Relaxed point defects in Ag6SiSO8 (I41/amd)

Each is one defect in a periodic cell, named by the atoms that it adds and removes. Nearby atoms may have rearranged, and its site needn't be the most stable one. Unless it was free, the lattice is the bulk crystal's, which may come from another functional.

One interstitial Be atom (Ag24BeO32S4Si4, charge +2), loosely relaxed in r2SCAN:
65
Lattice="-6.9337 -6.9337 0 6.9337 -6.9337 0 3.4669 -3.4669 9.0276" pbc="T T T"
Ag 5.585 -6.753 0.018
Ag 1.43 -6.713 0.017
Ag 0.983 -11.213 0.175
Be 2.74 -9.369 0.469
O -3.513 -5.796 0.92
O 1.395 -8.811 1.067
O -1.296 -8.654 1.191
O 5.721 -8.533 1.272
O 3.51 -4.024 1.431
O 1.491 -1.759 1.444
O 3.515 -10.371 1.483
O 3.403 -6.436 1.546
Ag -0.008 -5.135 1.889
S 3.474 -11.811 2.052
Si 0.083 -8.711 2.089
Ag -0.232 -12.2 2.336
S 3.372 -5.181 2.343
Si 0.074 -1.69 2.284
Ag -3.346 -8.655 2.467
O -2.237 -5.041 2.846
O 2.29 -11.921 2.907
Ag 3.726 -8.39 2.858
O 0.119 -7.334 2.997
O 0.051 -10.028 3.058
O 2.091 -5.103 3.081
O -0.092 -3.062 3.181
O 7.042 -7.306 3.265
O 4.485 -5.192 3.315
Ag 1.985 -14.123 4.389
Ag -1.581 -7.255 4.362
Ag -1.714 -10.082 4.462
Ag 1.731 -10.047 4.465
Ag 1.688 -7.165 4.507
Ag 1.537 -3.174 4.513
Ag 5.213 -10.077 4.584
Ag 5.356 -7.148 4.664
O 3.705 -14.339 5.719
O -3.659 -10.122 5.657
O 1.336 -12.194 5.849
O -1.076 -12.017 5.827
O 3.431 -9.937 5.807
O 3.454 -7.216 5.788
O 5.664 -11.821 6.416
Ag 0.052 -8.739 6.46
Ag 6.984 -8.683 6.467
O 1.043 -5.566 6.487
Si -3.442 -8.792 6.592
S 0.117 -12.118 6.693
Si 3.482 -8.57 6.723
Ag 3.395 -12.113 7.025
Ag 3.531 -5.163 6.975
S 6.738 -12.38 7.228
O 0.012 -13.344 7.523
O -2.092 -9.084 7.467
O 2.16 -15.538 7.569
O 0.191 -10.937 7.576
O 4.89 -8.569 7.58
O 2.165 -8.541 7.713
O -0.631 -6.741 7.874
O 6.928 -11.602 8.523
Ag 1.92 -13.829 8.904
Ag -1.95 -10.651 8.934
Ag 2.067 -10.307 9.002
Ag 5.027 -6.888 9.004
Ag 2.226 -6.82 9.008

One interstitial Be atom (Ag24BeO32S4Si4), loosely relaxed in r2SCAN:
65
Lattice="-6.9337 -6.9337 0 6.9337 -6.9337 0 3.4669 -3.4669 9.0276" pbc="T T T"
O -3.469 -4.545 1.014
O 1.284 -1.778 1.246
O -1.293 -8.606 1.264
O 1.441 -8.682 1.416
O 5.432 -8.633 1.353
O 3.426 -6.345 1.35
O 3.542 -3.942 1.485
Ag -0.115 -11.966 1.799
O -3.874 -6.759 1.882
Ag 0.005 -5.187 1.906
Be -5.27 -7.399 2.027
Si -0.121 -1.8 2.182
S 3.333 -12.206 2.264
Si 0.026 -8.625 2.25
S 3.483 -5.197 2.28
Ag 3.446 -8.568 2.655
Ag -3.132 -8.926 2.767
O 0.317 -14.169 2.854
O 2.157 -11.804 3.034
O -2.375 -5.243 3.049
O 0.004 -7.242 3.138
O 4.7 -5.306 3.122
O 2.281 -5.178 3.136
O -0.085 -9.979 3.174
O -0.053 -3.076 3.172
Ag 5.13 -10.061 4.489
Ag -1.671 -7.22 4.533
Ag 1.687 -7.188 4.527
Ag 5.295 -7.222 4.539
Ag 1.763 -3.116 4.49
Ag 1.612 -10.018 4.574
Ag -1.634 -10.157 4.671
Ag 1.515 -14.129 4.764
O 3.468 -14.194 5.759
O 3.407 -10.047 5.81
O 1.167 -5.116 5.844
O 5.693 -12.099 5.892
O -3.431 -10.016 5.887
O 3.388 -7.315 5.856
O -1.226 -12.192 5.952
O 1.192 -12.099 6.013
Ag 6.854 -8.713 6.45
Ag 0 -8.607 6.503
Si 3.465 -15.524 6.718
S 6.914 -12.081 6.726
Si 3.417 -8.693 6.743
S -0.037 -12.147 6.838
Ag 3.332 -5.28 7.009
Ag 3.487 -12.112 7.053
O 2.085 -15.528 7.615
O 6.91 -10.881 7.594
O 4.795 -8.722 7.639
O -2.104 -8.516 7.635
O 0.026 -6.351 7.583
O -0.026 -13.352 7.69
O -0.089 -10.933 7.685
O 2.064 -8.717 7.681
Ag -2.231 -10.477 8.625
Ag 2.036 -13.802 8.948
Ag 4.912 -13.765 8.992
Ag 2.042 -10.384 9.005
Ag 4.9 -10.434 9.021
Ag 8.89 -10.331 8.987
Ag 4.909 -7.031 8.989
Ag 2.013 -6.942 9.01

One interstitial Be atom (Ag24BeO32S4Si4, charge +1, atomic moments summing to 0.8 μB), loosely relaxed in r2SCAN:
65
Lattice="-6.9337 -6.9337 0 6.9337 -6.9337 0 3.4669 -3.4669 9.0276" pbc="T T T"
O -3.477 -4.504 1.037
O 1.261 -1.797 1.247
O -1.298 -8.608 1.278
O 1.425 -8.694 1.399
O 5.433 -8.607 1.355
O 3.401 -6.335 1.35
O 3.528 -3.925 1.478
Ag -0.116 -11.947 1.836
O -3.878 -6.76 1.809
Ag -0.005 -5.195 1.918
Be -5.255 -7.422 2.026
Si 6.803 -8.728 2.198
S 3.331 -12.219 2.255
Si 0.026 -8.625 2.259
S 3.474 -5.182 2.272
Ag 3.421 -8.568 2.628
Ag -3.137 -8.911 2.77
O 0.34 -14.185 2.888
O 2.155 -11.86 3.05
O -2.374 -5.285 3.034
O 0.015 -7.239 3.144
O 4.706 -5.293 3.098
O 2.284 -5.152 3.144
O -0.077 -9.966 3.202
O -0.095 -3.06 3.202
Ag 5.134 -10.05 4.508
Ag 1.681 -7.186 4.528
Ag 5.225 -7.203 4.508
Ag 1.748 -3.135 4.504
Ag 1.651 -10.024 4.564
Ag -1.668 -7.214 4.552
Ag 1.626 -14.123 4.686
Ag -1.637 -10.148 4.668
O 3.457 -14.202 5.798
O 3.45 -10.022 5.811
O 1.147 -5.11 5.842
O -1.198 -12.221 5.898
O 5.673 -12.103 5.902
O -3.423 -10.016 5.884
O 3.359 -7.303 5.869
O 1.219 -12.106 5.982
Ag 6.879 -8.672 6.464
Ag 0.008 -8.613 6.52
Si 3.467 -15.542 6.744
S 6.899 -12.075 6.733
S -0.017 -12.167 6.794
Si 3.419 -8.676 6.76
Ag 3.328 -5.262 6.972
Ag 3.486 -12.108 7.06
O -0.005 -13.377 7.645
O -0.09 -10.956 7.645
O 6.892 -10.863 7.585
O 0.02 -6.342 7.594
O 2.096 -15.567 7.653
O 2.07 -8.738 7.701
O 4.797 -8.676 7.656
O -2.102 -8.534 7.658
Ag -2.202 -10.508 8.62
Ag 2.025 -13.806 8.958
Ag 4.906 -13.783 9.002
Ag 2.038 -10.407 9.006
Ag 4.905 -10.421 9.019
Ag 8.887 -10.342 8.998
Ag 4.904 -7.004 8.981
Ag 1.994 -6.933 9.008
